Relaxed structures: P-3m1 HfSe2(0001) on P42/mnm MgF2(110)

8 cells of HfSe2(0001) on 5 of MgF2(110), with [1-100] along [1-10]; the film is strained by +0.8% and −0.3% in the plane and +0.1% along its normal. The learned potential PET-MAD placed the film on the substrate, for up to three pairs of terminations. DFT then relaxed up to 6 Å on each side of the interface, with the rest of the substrate held and the rest of the film rigid, and the same atoms of each slab alone.

The strained slab of P-3m1 HfSe2(0001) alone (32 Hf and 64 Se atoms), relaxed in r2SCAN+rVV10:
96
Lattice="0 6.4861 0 -15.1333 0 0 0 0 35.84" pbc="T T F"
Se -12.515 1.466 7.075
Se -8.732 1.466 7.074
Se -4.949 1.466 7.075
Se -1.166 1.467 7.076
Se -14.407 4.714 7.077
Se -10.624 4.712 7.077
Se -6.841 4.712 7.076
Se -3.058 4.712 7.077
Hf -14.406 2.541 8.618
Hf -10.622 2.542 8.622
Hf -6.84 2.54 8.62
Hf -3.057 2.541 8.621
Hf -12.512 5.784 8.627
Hf -8.727 5.783 8.627
Hf -4.945 5.782 8.627
Hf -1.162 5.783 8.628
Se -14.408 0.377 10.171
Se -10.623 0.375 10.172
Se -6.84 0.376 10.173
Se -3.058 0.376 10.173
Se -12.516 3.617 10.17
Se -8.732 3.615 10.171
Se -4.949 3.615 10.171
Se -1.166 3.616 10.17
Se -12.509 1.451 13.278
Se -8.726 1.451 13.278
Se -4.943 1.451 13.278
Se -1.159 1.451 13.278
Se -14.401 4.694 13.278
Se -10.618 4.694 13.278
Se -6.835 4.694 13.278
Se -3.051 4.694 13.278
Hf -14.401 2.527 14.83
Hf -10.618 2.527 14.83
Hf -6.835 2.527 14.83
Hf -3.051 2.527 14.83
Hf -12.509 5.77 14.83
Hf -8.726 5.77 14.83
Hf -4.943 5.77 14.83
Hf -1.159 5.77 14.83
Se -14.401 0.36 16.382
Se -10.618 0.36 16.382
Se -6.835 0.36 16.382
Se -3.051 0.36 16.382
Se -12.509 3.603 16.382
Se -8.726 3.603 16.382
Se -4.943 3.603 16.382
Se -1.159 3.603 16.382
Se -12.509 1.451 19.472
Se -8.726 1.451 19.472
Se -4.943 1.451 19.472
Se -1.159 1.451 19.472
Se -14.401 4.694 19.472
Se -10.618 4.694 19.472
Se -6.835 4.694 19.472
Se -3.051 4.694 19.472
Hf -14.401 2.527 21.024
Hf -10.618 2.527 21.024
Hf -6.835 2.527 21.024
Hf -3.051 2.527 21.024
Hf -12.509 5.77 21.024
Hf -8.726 5.77 21.024
Hf -4.943 5.77 21.024
Hf -1.159 5.77 21.024
Se -14.401 0.36 22.576
Se -10.618 0.36 22.576
Se -6.835 0.36 22.576
Se -3.051 0.36 22.576
Se -12.509 3.603 22.576
Se -8.726 3.603 22.576
Se -4.943 3.603 22.576
Se -1.159 3.603 22.576
Se -12.514 1.442 25.668
Se -8.731 1.442 25.668
Se -4.948 1.442 25.668
Se -1.164 1.442 25.668
Se -14.406 4.685 25.668
Se -10.623 4.685 25.668
Se -6.839 4.685 25.668
Se -3.056 4.685 25.668
Hf -14.408 2.51 27.216
Hf -10.624 2.51 27.216
Hf -6.841 2.51 27.216
Hf -3.058 2.51 27.216
Hf -12.516 5.753 27.216
Hf -8.733 5.753 27.216
Hf -4.949 5.753 27.216
Hf -1.166 5.753 27.216
Se -14.403 0.348 28.766
Se -10.62 0.348 28.766
Se -6.836 0.348 28.766
Se -3.053 0.348 28.766
Se -12.511 3.591 28.766
Se -8.728 3.591 28.766
Se -4.945 3.591 28.766
Se -1.161 3.591 28.766
